Relaxed point defects in TaSe2Cl2 (P-1)

Each is one defect in a periodic cell, named by the atoms that it adds and removes. Nearby atoms may have rearranged, and its site needn't be the most stable one. Unless it was free, the lattice is the bulk crystal's, which may come from another functional.

One interstitial H atom (Cl20HSe20Ta10, charge +1), loosely relaxed in r2SCAN+rVV10:
51
Lattice="-6.8146 -4.0296 6.5009 -9.4517 5.7004 -0.0058 -5.786 -7.3694 -6.6936" pbc="T T T"
Se -13.241 -1.696 -5.735
Cl -7.727 -4.991 -5.263
Cl -10.897 -4.181 -5.234
Se -15.177 -1.693 -4.503
Se -9.336 -5.672 -2.302
Se -12.588 0.039 -2.26
Se -15.636 -5.676 -2.196
Se -6.3 0.013 -2.24
Cl -10.608 -8.979 -1.585
Cl -13.802 -8.164 -1.585
Cl -13.786 -3.21 -1.525
Cl -7.477 -3.241 -1.53
Cl -16.917 -2.424 -1.519
Cl -10.638 -2.383 -1.483
Cl -4.331 -2.4 -1.466
Cl -10.613 2.427 -1.448
Se -11.387 -5.67 -1.189
Se -17.66 -5.69 -1.135
Se -14.525 0.046 -1.03
Se -8.244 0.005 -1.017
Ta -12.552 -9.967 -0.189
Ta -9.473 -7.144 -0.151
Ta -15.754 -7.281 -0.09
Ta -9.456 -4.227 -0.127
Ta -15.742 -4.108 -0.065
Ta -6.304 -1.48 -0.066
Ta -12.572 -1.427 -0.084
Ta -6.306 1.44 -0.018
Ta -12.567 1.472 -0.049
Ta -9.423 4.23 -0.009
Se -13.671 -5.71 0.512
Se -7.514 -5.685 0.835
Se -4.351 -0.05 0.921
Se -10.627 -0.004 0.915
Cl -11.425 -8.115 1.243
Cl -11.419 -3.302 1.308
Cl -17.71 -3.202 1.294
Cl -14.573 -2.397 1.326
Cl -8.268 -2.43 1.322
Cl -5.093 -3.299 1.351
Cl -8.237 2.387 1.395
Cl -11.379 3.278 1.41
Se -16.157 -5.704 1.891
H -13.432 -5.717 1.977
Se -9.46 -5.707 2.048
Se -6.289 -0.052 2.148
Se -12.572 -0.004 2.134
Se -6.8 -4.032 4.307
Cl -11.121 -1.613 5.125
Cl -14.278 -0.751 5.078
Se -8.73 -4.041 5.549

One interstitial H atom (Cl20HSe20Ta10, charge -1), loosely relaxed in r2SCAN+rVV10:
51
Lattice="-6.8146 -4.0296 6.5009 -9.4517 5.7004 -0.0058 -5.786 -7.3694 -6.6936" pbc="T T T"
Se -13.277 -1.717 -5.735
Cl -7.711 -4.995 -5.271
Cl -10.888 -4.131 -5.263
Se -15.208 -1.725 -4.494
H -7.685 -5.699 -2.511
Se -15.705 -5.687 -2.311
Se -9.192 -5.703 -2.35
Se -12.636 0.019 -2.243
Se -6.329 0.017 -2.204
Cl -10.658 -9.004 -1.582
Cl -13.797 -8.152 -1.577
Cl -13.793 -3.253 -1.493
Cl -7.508 -3.201 -1.457
Cl -16.944 -2.495 -1.511
Cl -10.697 -2.408 -1.488
Cl -4.369 -2.409 -1.437
Cl -10.658 2.415 -1.45
Se -17.657 -5.718 -1.101
Se -14.572 0.017 -1.008
Se -8.261 0.032 -0.971
Se -11.569 -5.704 -0.873
Ta -12.588 -9.972 -0.17
Ta -15.705 -7.159 -0.132
Ta -9.518 -7.143 -0.148
Ta -15.72 -4.278 -0.088
Ta -9.535 -4.291 -0.116
Ta -12.62 -1.455 -0.057
Ta -6.334 -1.451 -0.016
Ta -6.284 1.449 0.003
Ta -12.614 1.456 -0.04
Ta -9.455 4.223 -0.009
Se -13.701 -5.728 0.83
Se -7.554 -5.716 0.823
Se -10.661 -0.007 0.902
Se -4.355 -0.036 0.957
Cl -11.414 -8.224 1.307
Cl -17.718 -3.291 1.29
Cl -14.57 -2.416 1.349
Cl -5.109 -3.303 1.384
Cl -11.409 -3.227 1.38
Cl -8.281 -2.422 1.372
Cl -8.246 2.399 1.408
Cl -11.411 3.265 1.4
Se -15.797 -5.748 2.045
Se -9.484 -5.742 2.073
Se -12.59 -0.008 2.143
Se -6.284 -0.015 2.194
Se -6.841 -4.04 4.315
Cl -11.148 -1.629 5.103
Cl -14.321 -0.746 5.08
Se -8.769 -4.038 5.555

One interstitial H atom (Cl20HSe20Ta10, atomic moments summing to 0.7 μB), loosely relaxed in r2SCAN+rVV10:
51
Lattice="-6.8146 -4.0296 6.5009 -9.4517 5.7004 -0.0058 -5.786 -7.3694 -6.6936" pbc="T T T"
Se -13.283 -1.726 -5.732
Cl -7.719 -5.003 -5.256
Cl -10.888 -4.127 -5.246
Se -15.212 -1.73 -4.491
H -7.657 -5.708 -2.456
Se -15.703 -5.697 -2.305
Se -9.176 -5.703 -2.319
Se -12.63 0.019 -2.247
Se -6.323 0.033 -2.206
Cl -10.625 -9.02 -1.574
Cl -13.773 -8.14 -1.558
Cl -13.775 -3.27 -1.49
Cl -7.519 -3.196 -1.483
Cl -16.947 -2.511 -1.526
Cl -10.669 -2.39 -1.478
Cl -10.662 2.414 -1.456
Cl -4.373 -2.402 -1.447
Se -17.652 -5.732 -1.09
Se -14.576 0.02 -1.032
Se -8.256 0.043 -0.974
Se -11.516 -5.703 -0.829
Ta -12.602 -9.984 -0.164
Ta -9.504 -7.235 -0.17
Ta -15.706 -7.169 -0.12
Ta -15.708 -4.283 -0.092
Ta -9.521 -4.2 -0.136
Ta -12.638 -1.444 -0.052
Ta -6.321 -1.442 -0.028
Ta -12.623 1.462 -0.045
Ta -6.283 1.456 0.009
Ta -9.462 4.215 -0.009
Se -7.565 -5.712 0.759
Se -13.724 -5.729 0.887
Se -10.676 0.002 0.906
Se -4.356 -0.033 0.967
Cl -11.41 -8.216 1.294
Cl -17.738 -3.281 1.273
Cl -14.588 -2.414 1.345
Cl -8.314 -2.429 1.346
Cl -5.132 -3.301 1.373
Cl -11.41 -3.23 1.367
Cl -8.251 2.395 1.41
Cl -11.422 3.265 1.396
Se -9.484 -5.74 2.024
Se -15.814 -5.742 2.054
Se -12.606 -0.002 2.145
Se -6.295 -0.021 2.194
Se -6.841 -4.043 4.313
Cl -11.133 -1.624 5.117
Cl -14.316 -0.744 5.085
Se -8.774 -4.042 5.549
